Relaxed structures: WS2 on MoSSe

In the stack, the two sheets are strained by up to about 3% to share a cell.

The stack (Mo7S21Se7W7), relaxed in r2SCAN+rVV10:
42
Lattice="8.4844 0 0 -4.2422 7.3477 0 0 0 23.8416" pbc="T T F"
S 3.637 0.701 6.988
S 0.605 1.749 6.988
S 6.059 2.799 6.988
S 3.031 3.848 6.988
S 0 4.899 6.989
S -3.03 5.949 6.988
S 2.425 6.998 6.988
Mo -0.001 0 8.521
Mo 5.454 1.05 8.523
Mo 2.424 2.099 8.522
Mo -0.606 3.149 8.522
Mo 4.849 4.198 8.522
Mo 1.818 5.247 8.521
Mo -1.211 6.299 8.521
Se 3.635 0.702 10.229
Se 0.603 1.751 10.227
Se 6.062 2.799 10.23
Se 3.031 3.848 10.229
Se 0.001 4.899 10.23
Se -3.028 5.95 10.222
Se 2.423 6.994 10.227
S 6.977 0.522 13.728
S 1.527 1.569 13.728
S 4.551 2.619 13.724
S -0.903 3.667 13.724
S 2.127 4.722 13.725
S -3.328 5.767 13.732
S -0.296 6.817 13.725
W 0.311 0.171 15.279
W 3.341 1.219 15.28
W 6.37 2.269 15.279
W 0.916 3.319 15.277
W 3.945 4.368 15.279
W -1.508 5.418 15.278
W 1.522 6.468 15.278
S 6.977 0.519 16.831
S 1.522 1.57 16.831
S 4.551 2.619 16.831
S -0.902 3.669 16.83
S 2.128 4.719 16.831
S -3.327 5.769 16.831
S -0.296 6.818 16.83
